Relaxed structures: amorphous Zn54Ge21W20Sn5 oxide

A learned potential made each cell by melting and quenching, and DFT then relaxed it at 0 K.

A cell of the glass, with its volume free (Ge8O61Sn2W7Zn20), relaxed in r2SCAN+rVV10:
98
Lattice="11.0703 0 0 0 11.0703 0 0 0 11.0703" pbc="T T T"
O 3.86 7.881 0.347
W 3.117 1.425 0.359
O 7.297 1.371 0.488
Zn 6.474 10.617 0.523
O 10.834 4.276 0.552
O 8.436 10.005 0.667
O 1.825 2.605 0.884
O 2.183 5.683 0.944
O 7.929 6.497 0.944
Zn 2.529 9.393 0.854
Zn 9.77 5.837 0.969
O 7.307 3.849 1.167
O 1.046 10.493 1.531
O 5.25 5.946 1.632
Ge 6.88 5.405 1.849
O 5.749 9.409 1.818
O 3.798 0.812 1.863
Zn 1.088 4.32 1.98
W 7.209 2.193 2.2
O 10.169 8.298 2.164
Sn 4.67 7.724 2.283
Ge 9.062 9.696 2.257
O 3.148 9.071 2.687
O 5.613 2.706 2.781
O 7.035 0.422 2.881
O 10.116 5.564 2.915
O 9.916 11.031 3.044
Ge 0.588 10.871 3.158
O 8.532 2.776 3.273
Ge 10.514 7.194 3.48
O 7.968 9.152 3.534
Ge 6.284 9.872 3.484
O 1.272 1.341 3.58
O 7.193 5.479 3.592
Zn 4.544 1.331 3.678
O 1.163 7.06 3.69
O 1.566 4.059 3.796
O 3.595 6.838 3.803
O 5.744 8.175 4.038
Zn 8.825 4.525 4.091
Ge 2.404 8.287 4.097
O 1.057 9.672 4.369
O 5.044 10.715 4.422
Ge 1.758 2.564 4.709
Zn 2.632 5.429 4.687
Zn 5.755 6.345 4.736
O 3.503 2.411 4.971
O 9.854 7.463 5.071
O 4.575 4.838 5.217
O 5.998 2.022 5.414
Zn 8.078 8.233 5.362
O 2.931 8.62 5.763
Zn 4.118 10.268 6.02
W 5.07 3.305 6.114
O 9.229 4.781 6.092
O 7.894 10.026 6.103
O 7.086 6.773 6.202
O 0.959 2.599 6.262
O 1.711 5.893 6.319
Zn 10.964 6.368 6.267
O 8.89 1.789 6.444
Zn 1.25 10.003 6.432
O 2.655 0.165 6.751
Zn 10.24 3.137 6.814
O 6.492 4.159 6.937
Ge 7.772 5.391 7.024
O 10.556 10.655 6.997
W 8.87 0.11 7.057
Zn 2.571 7.307 7.247
O 5.346 9.639 7.422
Zn 2.27 1.751 7.607
O 4.096 2.849 7.588
O 10.31 7.079 7.929
O 1.245 8.666 7.95
O 8.258 0.123 8.736
O 10.539 3.664 8.655
O 8.077 5.502 8.723
O 3.71 7.79 8.816
Zn 10.037 5.415 9.007
W 5.161 8.912 9.007
O 1.439 6.243 9.328
W 0.197 8.017 9.305
O 6.63 7.992 9.341
O 2.099 2.483 9.391
Zn 3.863 3.545 9.369
O 10.491 9.555 9.748
O 3.957 5.324 9.91
Zn 7.945 6.907 10.135
O 5.15 10.247 10.193
Sn 0.377 2.986 10.277
O 10 6.877 10.377
Zn 8.758 0.575 10.543
O 2.486 11.022 10.539
O 10.508 1.299 10.55
W 2.791 6.513 10.584
O 4.497 2.226 10.65
O 1.478 8.173 10.729
Zn 0.458 10.803 10.792

A cell of the glass, with its volume free (Ge8O65Sn2W8Zn21), relaxed in r2SCAN+rVV10:
104
Lattice="11.1699 0 0 0 11.1699 0 0 0 11.1699" pbc="T T T"
O 2.055 2.635 0.042
O 3.501 8.747 0.233
Zn 6.013 0.915 0.329
O 9.705 4.65 0.297
Zn 1.606 9.02 0.314
O 10.979 8.45 0.417
O 5.504 10.239 0.363
Zn 4.07 6.827 0.702
O 1.928 6.855 1.008
O 7.119 3.471 1.106
O 7.782 0.072 1.175
O 9.687 1.829 1.246
Zn 3.06 3.922 1.208
Zn 1.699 1.518 1.626
W 8.465 4.457 1.629
O 1.364 10.84 1.692
Zn 9.937 7.99 1.916
Zn 4.304 9.405 1.887
O 7.755 6.023 1.972
O 5.646 1.595 2.207
O 4.838 4.336 2.414
O 4.789 7.29 2.44
O 9.9 10.102 2.364
O 2.022 4.732 2.616
Ge 1.356 6.382 2.586
O 8.099 8.498 2.681
W 8.053 10.412 2.704
O 3.105 2.371 2.849
O 10.776 6.437 2.86
O 0.661 2.579 2.983
Zn 6.634 7.306 3.033
Ge 0.359 10.361 3.051
Zn 9.982 2.022 3.203
O 9.196 3.859 3.154
W 4.982 2.63 3.442
O 6.277 10.238 3.352
O 0.849 8.842 3.657
O 3.667 9.846 3.685
Sn 4.199 5.797 3.753
O 8.502 0.528 3.891
O 2.464 6.83 3.941
O 11.1 0.468 4.218
W 1.793 3.353 4.241
O 6.394 3.257 4.346
Zn 10.195 5.496 4.498
Ge 4.967 10.691 4.495
O 4.692 1.232 4.742
O 3.6 4.053 4.681
O 5.733 6.599 4.779
Zn 2.346 8.614 4.833
O 0.636 4.537 4.924
O 8.343 5.376 5.13
O 9.486 2.329 5.404
O 9.799 9.765 5.357
O 1.86 2.127 5.515
Zn 7.898 3.471 5.466
W 9.798 0.547 5.738
Zn 5.24 8.04 5.985
O 5.437 10.054 6.043
Ge 8.117 6.712 6.238
O 9.88 7.051 6.186
O 7.302 8.288 6.217
O 3.38 8.157 6.412
Ge 10.423 8.695 6.584
O 8.268 0.224 6.699
O 0.972 8.57 6.676
O 10.989 0.564 7.026
Zn 1.706 1.085 7.128
O 2.671 10.637 7.323
O 7.228 3.247 7.375
Zn 4.534 10.953 7.632
O 7.33 6.107 7.684
Sn 7.526 9.759 7.685
O 9.479 9.118 8.037
W 2.431 8.762 8.056
Zn 6.596 1.744 8.314
O 4.511 1.794 8.377
Ge 7.693 4.54 8.434
O 6.29 11.101 8.433
O 1.943 2.337 8.644
O 9.439 4.514 8.612
O 2.573 7.133 8.81
O 4.156 9.249 8.837
O 6.791 8.744 9.226
O 1.124 9.284 9.22
O 10.243 2.094 9.748
W 3.354 1.823 9.798
Zn 0.642 3.153 9.826
O 0.585 5.097 9.811
Ge 10.071 5.517 9.927
Zn 7.261 6.98 9.903
Zn 10.29 8.925 9.879
O 6.944 4.908 9.958
O 9.246 7.027 9.964
O 3.089 0.185 10.224
O 7.476 1.699 10.22
Zn 2.189 6.019 10.299
Ge 5.168 8.994 10.304
O 9.49 10.697 10.372
W 9.147 1.197 10.81
O 5.661 7.383 10.898
O 4.719 2.401 10.97
O 3.789 5.074 10.991
Zn 5.553 4.195 11.081

A cell of the glass, with its volume free (Ge8O65Sn2W8Zn21), relaxed in r2SCAN+rVV10:
104
Lattice="11.0564 0 0 0 11.0564 0 0 0 11.0564" pbc="T T T"
O 2.003 7.717 0.115
Zn 9.854 10.786 0.172
O 7.566 1.351 0.332
Zn 4.658 3.602 0.336
Ge 1.831 9.529 0.33
Ge 10.067 2.532 0.484
O 1.714 0.36 0.622
Zn 3.182 6.322 0.735
O 0.838 2.918 0.935
O 4.266 8.514 1.087
O 8.653 9.657 1.074
W 8.496 7.832 1.238
O 10.328 7.459 1.34
O 1.5 5.259 1.38
O 8.757 3.26 1.533
O 4.726 5.359 1.487
O 10.165 1.063 1.678
O 5.676 2.732 1.685
O 7.775 6.173 1.82
Zn 5.763 6.83 1.947
O 6.773 8.42 1.949
Zn 6.476 10.324 1.95
Ge 7.318 2.255 2.099
O 1.759 9.416 2.156
Sn 0.975 0.484 2.546
W 1.494 3.852 2.719
Zn 8.483 4.782 2.809
O 7.393 0.669 2.872
O 3.196 3.456 2.852
Zn 0.044 8.438 2.891
Zn 3.486 8.984 2.94
Zn 5.139 4 3.068
O 4.829 10.458 3.198
Zn 9.175 0.288 3.432
O 0.687 2.345 3.365
O 8.978 8.05 3.381
O 10.712 10.288 3.38
O 4.308 7.283 3.485
O 7.268 3.372 3.625
O 2.506 0.515 3.904
O 1.066 4.944 4.027
O 9.402 4.608 4.509
O 0.556 7.677 4.628
W 4.156 0.195 4.723
O 6.726 6.878 4.739
O 4.803 1.849 4.765
O 4.961 4.847 4.834
O 9.027 1.614 4.93
W 8.213 7.824 4.998
O 3.028 9.173 4.983
W 4.465 6.579 5.131
Zn 10.96 5.822 5.325
W 8.547 3.224 5.442
Ge 1.371 8.883 5.555
O 2.85 6.337 5.72
O 7.924 9.431 5.706
O 0.46 10.395 5.843
O 5.282 10.41 5.918
O 9.361 6.907 6.002
Zn 4.965 3.278 6.053
O 1.071 2.247 6.227
O 6.905 3.387 6.324
O 3.101 0.284 6.537
O 5.017 7.651 6.517
Ge 1.378 0.585 6.677
O 9.494 3.47 6.93
O 0.793 4.997 7.003
Zn 3.679 9.444 7.077
O 3.464 3.68 7.221
Zn 6.675 9.892 7.214
Ge 1.71 3.497 7.27
O 1.709 8.508 7.288
Zn 1.831 6.617 7.886
Zn 7.287 4.454 8.007
O 7.127 7.97 7.95
O 5.728 5.484 8.152
O 0.987 0.204 8.338
Ge 5.337 7.256 8.348
O 8.687 5.66 8.448
O 6.984 0.216 8.547
Zn 10.258 4.579 8.5
O 4.913 9.166 8.529
Zn 0.307 9.496 8.481
O 3.586 6.756 8.647
O 10.093 8.127 8.608
Zn 4.008 4.818 8.744
Ge 8.571 7.353 8.737
O 1.358 3.04 8.972
O 7.608 2.917 9.115
O 0.671 5.951 9.414
W 6.761 1.516 9.768
O 5.108 2.177 9.935
Zn 1.077 1.216 9.966
O 10.151 1.346 10.195
O 5.62 7.522 10.189
O 3.121 9.918 10.156
O 10.231 4.031 10.463
O 3.232 4.506 10.478
O 8.306 7.469 10.524
W 4.774 9.161 10.531
Sn 1.197 4.398 10.575
Zn 0.137 7.425 10.56
O 0.229 9.519 10.553
O 5.86 10.483 11.03

A cell of the glass, with its volume free (Ge8O61Sn2W7Zn20), relaxed in r2SCAN+rVV10:
98
Lattice="10.9582 0 0 0 10.9582 0 0 0 10.9582" pbc="T T T"
O 2.033 0.36 0.033
O 4.962 0.95 0.043
Zn 0.263 1.162 0.206
Zn 6.112 2.764 0.367
O 8.328 7.285 0.503
Zn 8.114 9.225 0.718
O 9.868 5.21 0.998
O 6.881 5.029 1.056
O 4.353 3.89 1.155
O 1.726 8.616 1.174
Zn 3.144 0.788 1.425
W 2.619 4.238 1.395
Zn 8.342 1.198 1.507
O 9.927 9.186 1.47
O 10.133 1.713 1.608
O 1.842 2.705 1.679
W 8.286 5.911 1.725
Zn 10.226 3.516 1.949
O 4.378 9.758 1.86
Zn 5.775 0.33 1.982
O 4.966 6.971 2.061
O 6.702 2.106 2.151
O 7.526 10.416 2.225
Zn 5.421 5.158 2.319
W 0.395 8.697 2.358
O 2.476 5.237 2.844
O 4.165 1.132 2.938
O 8.46 4.34 2.992
W 4.521 8.412 3.013
O 0.084 7.08 3.081
O 7.969 6.877 3.207
O 0.67 9.998 3.571
O 10.88 3.921 3.827
O 2.941 8.109 3.787
Zn 0.879 5.59 3.938
Zn 6.64 2.667 3.981
O 5.63 4.402 4.013
O 5.821 8.868 4.15
Zn 7.67 9.874 4.078
Ge 9.262 4.093 4.537
O 2.192 1.8 4.605
O 9.433 8.944 4.593
Ge 3.863 1.22 4.655
O 8.351 2.704 5.064
Zn 8.53 7.197 5.07
O 5.333 1.957 5.297
O 10.593 0.712 5.362
Ge 10.8 9.811 5.359
Ge 4.902 4.853 5.516
O 4.589 6.574 5.578
Zn 2.564 7.576 5.634
O 9.216 5.397 5.733
O 3.972 10.747 5.702
O 3.403 3.966 5.794
O 1.416 6.011 5.761
O 7.486 10.798 5.784
Ge 1.003 1.725 5.875
O 1.446 9.26 5.861
Zn 8.802 1.216 6.185
O 0.589 3.371 6.427
O 7.307 7.755 6.435
Zn 5.794 0.501 6.638
Ge 1.941 4.552 6.555
O 6.083 4.461 6.761
Sn 5.427 7.842 7.023
O 10.142 9.562 7.065
O 3.516 8.325 7.174
Zn 7.94 9.484 7.216
Sn 2.693 10.153 7.22
O 1.657 0.978 7.291
Zn 9.327 4.68 7.546
O 5.882 9.635 7.907
O 9.153 1.03 8.046
O 7.912 3.46 8.165
O 2.328 4.674 8.254
O 5.417 6.404 8.449
O 3.835 0.349 8.497
O 6.318 1.099 8.505
W 6.51 4.939 8.524
O 1.419 9.633 8.729
Ge 7.903 1.827 8.928
O 8.028 5.859 8.898
O 10.553 5.021 8.981
O 8.63 8.954 8.968
W 10.384 9.383 8.992
Zn 2.345 1.312 9.227
Ge 1.085 4.283 9.44
O 5.747 3.941 9.75
W 5.366 10.588 9.67
O 1.042 2.592 9.803
O 10.836 7.839 9.809
Zn 9.575 6.408 10.07
O 4.223 9.3 10.13
O 10.318 10.677 10.21
Zn 2.3 9.402 10.471
O 6.844 10.042 10.505
O 7.873 2.03 10.651
O 1.793 5.045 10.917

A cell of the glass, with its volume free (Ge8O62SnW8Zn20), relaxed in r2SCAN+rVV10:
99
Lattice="11.1458 0 0 0 11.1458 0 0 0 11.1458" pbc="T T T"
O 0.925 5.901 0.125
O 3.87 4.953 0.194
O 3.18 7.795 0.243
Zn 3.707 0.56 0.264
O 10.512 0.415 0.433
O 7.015 0.825 0.874
Zn 0.312 2.127 0.863
O 9.065 5.554 0.975
W 4.783 8.496 0.991
O 8.289 9.671 0.973
O 2.172 1.585 1.117
O 8.447 2.809 1.084
Zn 2.483 5.953 1.173
O 4.876 10.288 1.307
O 6.289 4.434 1.386
W 6.442 2.546 1.493
O 4.782 1.763 1.621
O 5.856 7.282 1.673
O 10.693 8.324 1.668
Ge 9.29 4.093 1.92
O 10.881 3.481 2.227
W 9.156 8.891 2.328
Zn 6.964 5.959 2.592
Ge 2.465 1.496 2.842
O 3.771 8.395 2.774
Zn 5.302 0.21 2.879
O 8.21 7.537 2.922
O 2.913 5.529 2.99
O 6.716 2.553 3.242
O 3.251 11.078 3.282
O 8.584 4.757 3.435
O 0.8 1.311 3.464
O 9.485 10.203 3.585
O 3.283 2.676 3.755
Zn 0.211 10.754 3.832
O 5.676 5.666 4.038
Ge 3.035 9.401 3.967
Zn 10.792 2.735 4.113
O 1.293 9.139 4.185
O 6.513 10.981 4.216
W 3.937 5.678 4.441
Zn 8.259 0.373 4.626
Zn 7.634 3.496 4.67
O 9.118 2.07 4.806
Zn 9.767 5.753 4.767
O 10.395 7.578 4.767
O 3.409 7.156 5.249
O 11.039 4.357 5.253
O 6.713 8.314 5.452
O 3.811 9.677 5.518
Zn 3.021 2.596 5.597
Zn 5.769 9.994 5.631
O 3.71 4.423 5.723
O 0.096 10.602 5.833
W 0.029 8.731 5.899
O 8.381 5.941 6.075
O 1.315 2.338 6.448
O 6.995 3.275 6.421
W 7.037 7.001 6.605
O 8.445 0.156 6.751
Zn 8.405 2.092 6.824
Ge 0.35 3.777 6.845
O 5.557 6.044 6.801
O 1.304 7.995 6.813
Zn 3.311 8.297 6.855
O 4.349 2.058 6.964
Zn 5.369 4.016 7.005
Zn 0.883 0.635 7.202
O 9.835 8.89 7.203
O 5.532 10.567 7.492
O 10.084 2.925 7.607
O 2.611 11.052 7.739
O 1.068 4.879 7.932
W 4.254 0.563 7.976
Ge 9.35 10.451 7.964
O 7.376 7.751 8.161
O 10.816 0.081 8.59
O 3.536 8.27 8.684
O 4.8 4.428 8.821
O 9.102 4.703 9.331
Ge 9.745 3.059 9.364
O 8.566 1.81 9.53
O 8.438 10.214 9.478
O 4.473 0.996 9.667
Zn 0.962 4.853 9.77
O 0.733 8.63 9.879
Zn 7.444 8.574 9.898
Ge 2.494 8.741 9.947
O 0.08 3.085 10.278
O 6.729 5.873 10.291
O 9.065 7.458 10.34
Zn 0.511 10.607 10.316
W 5.373 4.588 10.477
Ge 8.485 5.84 10.487
O 5.984 2.909 10.637
O 5.687 8.68 10.597
O 2.458 10.399 10.595
Sn 8.62 0.419 11.006
Zn 10.932 7.423 11.044
